Relaxed structures: P63/mmc Ru(0001) on I4/mcm Hf2Si(211)

14 cells of Ru(0001) on 2 of Hf2Si(211), with [11-20] along [1-1-1]; the film is strained by +2.1% and −3.9% in the plane and +0.6% along its normal. The learned potential PET-MAD placed the film on the substrate, for up to three pairs of terminations. DFT then relaxed up to 6 Å on each side of the interface, with the rest of the substrate held and the rest of the film rigid, and the same atoms of each slab alone.

The interface (Hf40Ru84Si20), relaxed in r2SCAN+rVV10:
144
Lattice="5.2934 0 0 2.2418 16.3715 0 0 0 38.4" pbc="T T F"
Si 1.697 7.603 7.28
Si 5.465 15.789 7.28
Hf 0.448 3.167 7.648
Hf 4.215 11.352 7.648
Hf 3 5.221 7.916
Hf 6.768 13.407 7.916
Hf 4.287 8.109 8
Hf 2.761 16.295 8
Hf 3.033 1.966 8.351
Hf 1.508 10.152 8.351
Si 5.673 5.788 8.465
Si 4.147 13.974 8.465
Si 4.385 3.881 9.857
Si 2.859 12.067 9.857
Hf 1.751 7.619 10.083
Hf 5.518 15.804 10.083
Hf 0.495 1.545 10.388
Hf 4.263 9.731 10.388
Hf 1.737 4.382 10.521
Hf 5.504 12.568 10.521
Hf 4.284 6.471 10.837
Hf 2.759 14.657 10.837
Si 3.142 2.035 11.121
Si 1.617 10.221 11.121
Si 1.884 0.177 12.381
Si 5.651 8.362 12.381
Hf 4.523 3.922 12.619
Hf 2.997 12.107 12.619
Hf 1.749 6.015 12.939
Hf 5.516 14.201 12.939
Hf 4.53 0.665 13.095
Hf 3.005 8.851 13.095
Hf 1.756 2.759 13.415
Hf 5.524 10.945 13.415
Si 4.396 6.504 13.653
Si 2.87 14.69 13.653
Si 3.14 4.642 14.91
Si 6.899 12.839 14.931
Hf 5.754 8.389 15.143
Hf 2.004 0.202 15.18
Hf 4.555 2.308 15.503
Hf 2.972 10.501 15.478
Hf 5.783 5.129 15.616
Hf 4.249 13.328 15.642
Hf 2.981 7.219 15.926
Hf 6.791 15.402 15.984
Si 1.929 2.805 16.159
Si 5.633 10.958 16.153
Si 4.312 9.075 17.404
Si 0.611 0.909 17.544
Hf 3.213 4.755 17.711
Hf 6.992 12.777 17.761
Hf 5.713 6.794 18.061
Hf 4.227 14.9 18.144
Hf 3.251 1.518 18.201
Hf 1.67 9.644 18.208
Hf 0.515 3.504 18.377
Hf 4.264 11.605 18.396
Si 3.004 7.251 18.696
Si 6.852 15.406 18.657
Ru 4.244 8.825 19.887
Ru 3.328 3.705 20.255
Ru 4.609 5.978 20.311
Ru 1.963 5.868 20.352
Ru 1.862 1.437 20.472
Ru 4.655 1.444 20.52
Ru 2.696 10.932 20.511
Ru 5.52 10.909 20.536
Ru 4.062 13.237 20.538
Ru 6.701 13.258 20.465
Ru 1.515 8.42 20.571
Ru 2.857 15.513 20.631
Ru 5.438 15.569 20.588
Ru 0.66 3.772 20.812
Ru 3.416 7.048 22.304
Ru 5.16 9.266 22.502
Ru 3.3 2.254 22.571
Ru 6.118 6.862 22.579
Ru 3.988 11.625 22.634
Ru 2.147 4.601 22.68
Ru 4.674 4.681 22.698
Ru 2.578 9.41 22.687
Ru 6.636 11.693 22.656
Ru 2.726 13.965 22.66
Ru 5.388 13.988 22.652
Ru 4.16 16.343 22.695
Ru 6.8 16.32 22.702
Ru 0.656 2.243 22.756
Ru 2.267 6.201 24.704
Ru 6.407 8.515 24.713
Ru 2.016 1.51 24.791
Ru 4.634 1.492 24.794
Ru 3.442 3.815 24.776
Ru 0.8 3.861 24.772
Ru 4.899 6.209 24.779
Ru 3.778 8.521 24.755
Ru 5.233 10.841 24.759
Ru 2.584 10.875 24.793
Ru 4.027 13.191 24.765
Ru 6.669 13.196 24.779
Ru 2.814 15.522 24.78
Ru 5.455 15.538 24.784
Ru 0.716 2.283 26.912
Ru 3.362 2.283 26.912
Ru 2.17 4.621 26.912
Ru 4.817 4.621 26.912
Ru 0.978 6.96 26.912
Ru 3.624 6.96 26.912
Ru 2.432 9.299 26.912
Ru 5.079 9.299 26.912
Ru 3.887 11.638 26.912
Ru 6.534 11.638 26.912
Ru 2.695 13.976 26.912
Ru 5.341 13.976 26.912
Ru 4.149 16.315 26.912
Ru 6.796 16.315 26.912
Ru 2.02 1.492 29.07
Ru 4.666 1.492 29.07
Ru 0.828 3.831 29.07
Ru 3.474 3.831 29.07
Ru 2.282 6.17 29.07
Ru 4.929 6.17 29.07
Ru 3.737 8.509 29.07
Ru 6.383 8.509 29.07
Ru 2.545 10.848 29.07
Ru 5.191 10.848 29.07
Ru 3.999 13.187 29.07
Ru 6.646 13.187 29.07
Ru 2.807 15.525 29.07
Ru 5.454 15.525 29.07
Ru 0.706 2.284 31.139
Ru 3.352 2.284 31.139
Ru 2.16 4.622 31.139
Ru 4.807 4.622 31.139
Ru 0.968 6.961 31.139
Ru 3.615 6.961 31.139
Ru 2.422 9.3 31.139
Ru 5.069 9.3 31.139
Ru 3.877 11.639 31.139
Ru 6.524 11.639 31.139
Ru 2.685 13.978 31.139
Ru 5.331 13.978 31.139
Ru 4.139 16.316 31.139
Ru 6.786 16.316 31.139

The strained slab of P63/mmc Ru(0001) alone (Ru84), relaxed in r2SCAN+rVV10:
84
Lattice="5.2934 0 0 2.2418 16.3715 0 0 0 24" pbc="T T F"
Ru 2.018 1.521 6.731
Ru 4.665 1.521 6.731
Ru 0.826 3.86 6.731
Ru 3.473 3.86 6.731
Ru 2.28 6.199 6.731
Ru 4.927 6.199 6.731
Ru 3.735 8.537 6.731
Ru 6.382 8.537 6.731
Ru 2.543 10.876 6.731
Ru 5.19 10.876 6.731
Ru 3.998 13.215 6.731
Ru 6.644 13.215 6.731
Ru 2.805 15.554 6.731
Ru 5.452 15.554 6.731
Ru 0.706 2.308 8.778
Ru 3.353 2.308 8.778
Ru 2.161 4.646 8.778
Ru 4.808 4.646 8.778
Ru 0.969 6.985 8.778
Ru 3.615 6.985 8.778
Ru 2.423 9.324 8.778
Ru 5.07 9.324 8.778
Ru 3.878 11.663 8.778
Ru 6.525 11.663 8.778
Ru 2.686 14.002 8.778
Ru 5.332 14.002 8.778
Ru 4.14 16.34 8.778
Ru 6.787 16.34 8.778
Ru 2.007 1.528 10.918
Ru 4.654 1.528 10.918
Ru 0.815 3.867 10.918
Ru 3.462 3.867 10.918
Ru 2.27 6.205 10.918
Ru 4.917 6.205 10.918
Ru 3.724 8.544 10.918
Ru 6.371 8.544 10.918
Ru 2.532 10.883 10.918
Ru 5.179 10.883 10.918
Ru 3.987 13.222 10.918
Ru 6.633 13.222 10.918
Ru 2.795 15.56 10.918
Ru 5.441 15.56 10.918
Ru 0.701 2.308 13.064
Ru 3.347 2.308 13.064
Ru 2.155 4.647 13.064
Ru 4.802 4.647 13.064
Ru 0.963 6.986 13.064
Ru 3.61 6.986 13.064
Ru 2.418 9.325 13.064
Ru 5.064 9.325 13.064
Ru 3.872 11.664 13.064
Ru 6.519 11.664 13.064
Ru 2.68 14.002 13.064
Ru 5.327 14.002 13.064
Ru 4.135 16.341 13.064
Ru 6.781 16.341 13.064
Ru 2.005 1.518 15.221
Ru 4.652 1.518 15.221
Ru 0.813 3.857 15.221
Ru 3.459 3.857 15.221
Ru 2.267 6.196 15.221
Ru 4.914 6.196 15.221
Ru 3.722 8.535 15.221
Ru 6.369 8.535 15.221
Ru 2.53 10.874 15.221
Ru 5.176 10.874 15.221
Ru 3.984 13.212 15.221
Ru 6.631 13.212 15.221
Ru 2.792 15.551 15.221
Ru 5.439 15.551 15.221
Ru 0.691 2.309 17.291
Ru 3.337 2.309 17.291
Ru 2.145 4.648 17.291
Ru 4.792 4.648 17.291
Ru 3.6 6.987 17.291
Ru 6.247 6.987 17.291
Ru 2.408 9.326 17.291
Ru 5.054 9.326 17.291
Ru 3.862 11.665 17.291
Ru 6.509 11.665 17.291
Ru 2.67 14.003 17.291
Ru 5.317 14.003 17.291
Ru 4.125 16.342 17.291
Ru 6.771 16.342 17.291
